Relaxed crystal structures

LaAuIn4 (Cmcm), relaxed in r2SCAN:
{"group": "Cmcm", "cell": {"a": 4.58, "b": 17.417, "c": 7.552}, "sites": [["La", "4c", 0, 0.3845, 0.25], ["Au", "4c", 0, 0.7264, 0.25], ["In", "4a", 0, 0, 0], ["In", "4c", 0, 0.5682, 0.25], ["In", "8f", 0, 0.18, 0.0474]]}

La3AuIn2 (P-3m1), relaxed in r2SCAN:
{"group": "P-3m1", "cell": {"a": 5.476, "c": 6.859}, "sites": [["Au", "1a", 0, 0, 0], ["In", "2d", "1/3", "2/3", 0.3516], ["La", "1b", 0, 0, 0.5], ["La", "2d", "1/3", "2/3", 0.8638]]}

La3RhAu5In3 (P3m1), relaxed in r2SCAN:
{"group": "P3m1", "cell": {"a": 4.811, "c": 14.09}, "sites": [["La", "1a", 0, 0, 0.002], ["Rh", "1a", 0, 0, 0.193], ["In", "1a", 0, 0, 0.5044], ["Au", "1a", 0, 0, 0.7692], ["La", "1c", "2/3", "1/3", 0.3305], ["Au", "1c", "2/3", "1/3", 0.5582], ["In", "1c", "2/3", "1/3", 0.8341], ["Au", "1c", "2/3", "1/3", 0.1151], ["La", "1b", "1/3", "2/3", 0.6651], ["Au", "1b", "1/3", "2/3", 0.8924], ["In", "1b", "1/3", "2/3", 0.185], ["Au", "1b", "1/3", "2/3", 0.434]]}

CaLa2PdAu5In3 (I-4m2), relaxed in r2SCAN:
{"group": "I-4m2", "cell": {"a": 5.025, "c": 21.297}, "sites": [["Pd", "2a", 0, 0, 0], ["Au", "2b", 0, 0, 0.5], ["Au", "4e", 0, 0, 0.1688], ["Au", "4e", 0, 0, 0.3281], ["La", "4f", 0, 0.5, 0.0834], ["In", "4f", 0, 0.5, 0.9181], ["In", "2c", 0, 0.5, 0.25], ["Ca", "2d", 0, 0.5, 0.75]]}

CaLaMg2Au3Te2 (P4/nmm), relaxed in r2SCAN:
{"group": "P4/nmm", "origin": 2, "cell": {"a": 4.471, "c": 22.399}, "sites": [["Au", "2a", 0.75, 0.25, 0], ["Au", "4f", 0.75, 0.25, 0.1526], ["Mg", "2c", 0.25, 0.25, 0.0782], ["Mg", "2c", 0.25, 0.25, 0.9207], ["La", "2c", 0.25, 0.25, 0.264], ["Te", "2c", 0.25, 0.25, 0.4234], ["Ca", "2c", 0.25, 0.25, 0.5655], ["Te", "2c", 0.25, 0.25, 0.7046]]}

CaLaMg2Au3Te2 (P4/nmm), relaxed in r2SCAN:
{"group": "P4/nmm", "origin": 2, "cell": {"a": 4.444, "c": 23.66}, "sites": [["Au", "2a", 0.75, 0.25, 0], ["Au", "4f", 0.75, 0.25, 0.1448], ["Mg", "2c", 0.25, 0.25, 0.0745], ["Mg", "2c", 0.25, 0.25, 0.9247], ["Ca", "2c", 0.25, 0.25, 0.2455], ["Te", "2c", 0.25, 0.25, 0.4368], ["La", "2c", 0.25, 0.25, 0.5814], ["Te", "2c", 0.25, 0.25, 0.7126]]}

Li3CaLaAu2Te2 (P4/nmm), relaxed in r2SCAN:
{"group": "P4/nmm", "origin": 2, "cell": {"a": 4.539, "c": 20.046}, "sites": [["Li", "2a", 0.75, 0.25, 0], ["Li", "4f", 0.75, 0.25, 0.1418], ["Au", "2c", 0.25, 0.25, 0.0826], ["Au", "2c", 0.25, 0.25, 0.9334], ["Ca", "2c", 0.25, 0.25, 0.2639], ["Te", "2c", 0.25, 0.25, 0.415], ["La", "2c", 0.25, 0.25, 0.5763], ["Te", "2c", 0.25, 0.25, 0.7497]]}

Li10Ca9La6Mg4Au16Te15 (P4/mmm), relaxed in r2SCAN:
{"group": "P4/mmm", "cell": {"a": 4.521, "c": 72.416}, "sites": [["Li", "1a", 0, 0, 0], ["Li", "1c", 0.5, 0.5, 0], ["Au", "4i", 0, 0.5, 0.02], ["Li", "2g", 0, 0, 0.04], ["Li", "2h", 0.5, 0.5, 0.04], ["Au", "4i", 0, 0.5, 0.0601], ["Mg", "2g", 0, 0, 0.0831], ["Mg", "2h", 0.5, 0.5, 0.0833], ["Au", "4i", 0, 0.5, 0.1058], ["Li", "2g", 0, 0, 0.127], ["Li", "2h", 0.5, 0.5, 0.1283], ["Au", "4i", 0, 0.5, 0.1475], ["La", "2g", 0, 0, 0.1786], ["Te", "2h", 0.5, 0.5, 0.191], ["Te", "2g", 0, 0, 0.2317], ["La", "2h", 0.5, 0.5, 0.2354], ["La", "2g", 0, 0, 0.2776], ["Te", "2h", 0.5, 0.5, 0.2806], ["Te", "2g", 0, 0, 0.3237], ["Ca", "2h", 0.5, 0.5, 0.3243], ["Ca", "2g", 0, 0, 0.3679], ["Te", "2h", 0.5, 0.5, 0.368], ["Te", "2g", 0, 0, 0.4119], ["Ca", "2h", 0.5, 0.5, 0.412], ["Ca", "2g", 0, 0, 0.456], ["Te", "2h", 0.5, 0.5, 0.456], ["Te", "1b", 0, 0, 0.5], ["Ca", "1d", 0.5, 0.5, 0.5]]}

LiCa3La3Mg6Au8Te6 (P4/nmm), relaxed in r2SCAN:
{"group": "P4/nmm", "origin": 2, "cell": {"a": 4.542, "c": 64.414}, "sites": [["Li", "2c", 0.25, 0.25, 0], ["Au", "4f", 0.75, 0.25, 0.023], ["Au", "4f", 0.75, 0.25, 0.075], ["Au", "4f", 0.75, 0.25, 0.1267], ["Au", "4f", 0.75, 0.25, 0.1779], ["Mg", "2c", 0.25, 0.25, 0.0485], ["Mg", "2c", 0.25, 0.25, 0.1007], ["Mg", "2c", 0.25, 0.25, 0.1527], ["Mg", "2c", 0.25, 0.25, 0.8466], ["Mg", "2c", 0.25, 0.25, 0.8993], ["Mg", "2c", 0.25, 0.25, 0.9515], ["La", "2c", 0.25, 0.25, 0.2141], ["Te", "2c", 0.25, 0.25, 0.2727], ["La", "2c", 0.25, 0.25, 0.3243], ["Te", "2c", 0.25, 0.25, 0.3762], ["Ca", "2c", 0.25, 0.25, 0.4258], ["Te", "2c", 0.25, 0.25, 0.4752], ["Ca", "2c", 0.25, 0.25, 0.5246], ["Te", "2c", 0.25, 0.25, 0.574], ["Ca", "2c", 0.25, 0.25, 0.6231], ["Te", "2c", 0.25, 0.25, 0.6721], ["La", "2c", 0.25, 0.25, 0.7229], ["Te", "2c", 0.25, 0.25, 0.7727]]}

Ca4La3Mg5Ag6Au5Te7 (P4mm), relaxed in PBEsol:
{"group": "P4mm", "cell": {"a": 4.49, "c": 72.036}, "sites": [["Au", "2c", 0.5, 0, 0], ["Mg", "1a", 0, 0, 0.0229], ["Mg", "1b", 0.5, 0.5, 0.0224], ["Au", "2c", 0.5, 0, 0.0463], ["Mg", "1a", 0, 0, 0.0696], ["Mg", "1b", 0.5, 0.5, 0.0696], ["Au", "2c", 0.5, 0, 0.0928], ["Mg", "1a", 0, 0, 0.1165], ["Mg", "1b", 0.5, 0.5, 0.1165], ["Au", "2c", 0.5, 0, 0.1401], ["Mg", "1a", 0, 0, 0.1635], ["Mg", "1b", 0.5, 0.5, 0.1635], ["Au", "2c", 0.5, 0, 0.1869], ["Mg", "1a", 0, 0, 0.2101], ["Mg", "1b", 0.5, 0.5, 0.21], ["Ag", "2c", 0.5, 0, 0.2337], ["Ag", "1a", 0, 0, 0.2571], ["Ag", "1b", 0.5, 0.5, 0.2571], ["Ag", "2c", 0.5, 0, 0.2804], ["Ag", "1a", 0, 0, 0.3036], ["Ag", "1b", 0.5, 0.5, 0.3033], ["Ag", "2c", 0.5, 0, 0.3266], ["Ag", "1a", 0, 0, 0.3509], ["Ag", "1b", 0.5, 0.5, 0.3483], ["Te", "1a", 0, 0, 0.3898], ["Ca", "1b", 0.5, 0.5, 0.39], ["Ca", "1a", 0, 0, 0.4333], ["Te", "1b", 0.5, 0.5, 0.4335], ["Te", "1a", 0, 0, 0.477], ["Ca", "1b", 0.5, 0.5, 0.4769], ["Ca", "1a", 0, 0, 0.5204], ["Te", "1b", 0.5, 0.5, 0.5206], ["Te", "1a", 0, 0, 0.5642], ["Ca", "1b", 0.5, 0.5, 0.564], ["Ca", "1a", 0, 0, 0.6075], ["Te", "1b", 0.5, 0.5, 0.6077], ["Te", "1a", 0, 0, 0.6512], ["Ca", "1b", 0.5, 0.5, 0.6511], ["Ca", "1a", 0, 0, 0.6945], ["Te", "1b", 0.5, 0.5, 0.6949], ["Te", "1a", 0, 0, 0.7378], ["La", "1b", 0.5, 0.5, 0.7402], ["La", "1a", 0, 0, 0.7828], ["Te", "1b", 0.5, 0.5, 0.784], ["Te", "1a", 0, 0, 0.828], ["La", "1b", 0.5, 0.5, 0.8278], ["La", "1a", 0, 0, 0.8733], ["Te", "1b", 0.5, 0.5, 0.8716], ["Te", "1a", 0, 0, 0.9193], ["La", "1b", 0.5, 0.5, 0.9153], ["La", "1a", 0, 0, 0.968], ["Te", "1b", 0.5, 0.5, 0.9591]]}

Ca9La6Mg4Ag20Au6Te15 (P4/mmm), relaxed in PBEsol:
{"group": "P4/mmm", "cell": {"a": 4.477, "c": 72.906}, "sites": [["Au", "1a", 0, 0, 0], ["Au", "1c", 0.5, 0.5, 0], ["Mg", "4i", 0, 0.5, 0.0233], ["Au", "2g", 0, 0, 0.0456], ["Au", "2h", 0.5, 0.5, 0.0455], ["Ag", "4i", 0, 0.5, 0.0695], ["Ag", "2g", 0, 0, 0.0927], ["Ag", "2h", 0.5, 0.5, 0.0927], ["Ag", "4i", 0, 0.5, 0.1155], ["Ag", "2g", 0, 0, 0.139], ["Ag", "2h", 0.5, 0.5, 0.1383], ["Ag", "4i", 0, 0.5, 0.1617], ["La", "2g", 0, 0, 0.1951], ["Te", "2h", 0.5, 0.5, 0.1966], ["Te", "2g", 0, 0, 0.2389], ["La", "2h", 0.5, 0.5, 0.2408], ["La", "2g", 0, 0, 0.2828], ["Te", "2h", 0.5, 0.5, 0.2853], ["Te", "2g", 0, 0, 0.3275], ["Ca", "2h", 0.5, 0.5, 0.3281], ["Ca", "2g", 0, 0, 0.3708], ["Te", "2h", 0.5, 0.5, 0.3708], ["Te", "2g", 0, 0, 0.4138], ["Ca", "2h", 0.5, 0.5, 0.4139], ["Ca", "2g", 0, 0, 0.4569], ["Te", "2h", 0.5, 0.5, 0.4569], ["Te", "1b", 0, 0, 0.5], ["Ca", "1d", 0.5, 0.5, 0.5]]}

LiCa3La3Mg6Au8Te6 (P4/nmm), relaxed in PBEsol:
{"group": "P4/nmm", "origin": 2, "cell": {"a": 4.487, "c": 63.524}, "sites": [["Li", "2c", 0.25, 0.25, 0], ["Au", "4f", 0.75, 0.25, 0.0232], ["Au", "4f", 0.75, 0.25, 0.0764], ["Au", "4f", 0.75, 0.25, 0.1295], ["Au", "4f", 0.75, 0.25, 0.1821], ["Mg", "2c", 0.25, 0.25, 0.0492], ["Mg", "2c", 0.25, 0.25, 0.1028], ["Mg", "2c", 0.25, 0.25, 0.1562], ["Mg", "2c", 0.25, 0.25, 0.8432], ["Mg", "2c", 0.25, 0.25, 0.8972], ["Mg", "2c", 0.25, 0.25, 0.9507], ["La", "2c", 0.25, 0.25, 0.2186], ["Te", "2c", 0.25, 0.25, 0.273], ["La", "2c", 0.25, 0.25, 0.3245], ["Te", "2c", 0.25, 0.25, 0.3762], ["Ca", "2c", 0.25, 0.25, 0.4258], ["Te", "2c", 0.25, 0.25, 0.4752], ["Ca", "2c", 0.25, 0.25, 0.5246], ["Te", "2c", 0.25, 0.25, 0.5739], ["Ca", "2c", 0.25, 0.25, 0.6229], ["Te", "2c", 0.25, 0.25, 0.6716], ["La", "2c", 0.25, 0.25, 0.7221], ["Te", "2c", 0.25, 0.25, 0.7719]]}

Ba7La6Mg16Au18Te13 (P4/mmm), relaxed in PBEsol:
{"group": "P4/mmm", "cell": {"a": 4.691, "c": 70.459}, "sites": [["Au", "2f", 0, 0.5, 0], ["Mg", "2g", 0, 0, 0.0225], ["Mg", "2h", 0.5, 0.5, 0.0226], ["Au", "4i", 0, 0.5, 0.0453], ["Mg", "2g", 0, 0, 0.0675], ["Mg", "2h", 0.5, 0.5, 0.0674], ["Au", "4i", 0, 0.5, 0.0899], ["Mg", "2g", 0, 0, 0.1123], ["Mg", "2h", 0.5, 0.5, 0.1123], ["Au", "4i", 0, 0.5, 0.1345], ["Mg", "2g", 0, 0, 0.1574], ["Mg", "2h", 0.5, 0.5, 0.1579], ["Au", "4i", 0, 0.5, 0.1789], ["La", "2g", 0, 0, 0.2102], ["Te", "2h", 0.5, 0.5, 0.215], ["Te", "2g", 0, 0, 0.2575], ["La", "2h", 0.5, 0.5, 0.2593], ["La", "2g", 0, 0, 0.3035], ["Te", "2h", 0.5, 0.5, 0.3044], ["Te", "2g", 0, 0, 0.3498], ["Ba", "2h", 0.5, 0.5, 0.352], ["Ba", "2g", 0, 0, 0.4006], ["Te", "2h", 0.5, 0.5, 0.4009], ["Te", "2g", 0, 0, 0.4501], ["Ba", "2h", 0.5, 0.5, 0.4504], ["Ba", "1b", 0, 0, 0.5], ["Te", "1d", 0.5, 0.5, 0.5]]}

Ba5Sr2La6Mg16Au18Te13 (P4/mmm), relaxed in r2SCAN:
{"group": "P4/mmm", "cell": {"a": 4.717, "c": 71.606}, "sites": [["Au", "2f", 0, 0.5, 0], ["Mg", "2g", 0, 0, 0.0222], ["Mg", "2h", 0.5, 0.5, 0.0222], ["Au", "4i", 0, 0.5, 0.0447], ["Mg", "2g", 0, 0, 0.0666], ["Mg", "2h", 0.5, 0.5, 0.0665], ["Au", "4i", 0, 0.5, 0.0888], ["Mg", "2g", 0, 0, 0.1108], ["Mg", "2h", 0.5, 0.5, 0.1109], ["Au", "4i", 0, 0.5, 0.1327], ["Mg", "2g", 0, 0, 0.1554], ["Mg", "2h", 0.5, 0.5, 0.156], ["Au", "4i", 0, 0.5, 0.1764], ["La", "2g", 0, 0, 0.208], ["Te", "2h", 0.5, 0.5, 0.2173], ["Te", "2g", 0, 0, 0.2585], ["La", "2h", 0.5, 0.5, 0.2613], ["La", "2g", 0, 0, 0.3047], ["Te", "2h", 0.5, 0.5, 0.3067], ["Te", "2g", 0, 0, 0.3509], ["Sr", "2h", 0.5, 0.5, 0.3526], ["Ba", "2g", 0, 0, 0.4002], ["Te", "2h", 0.5, 0.5, 0.3997], ["Te", "2g", 0, 0, 0.45], ["Ba", "2h", 0.5, 0.5, 0.4501], ["Ba", "1b", 0, 0, 0.5], ["Te", "1d", 0.5, 0.5, 0.5]]}
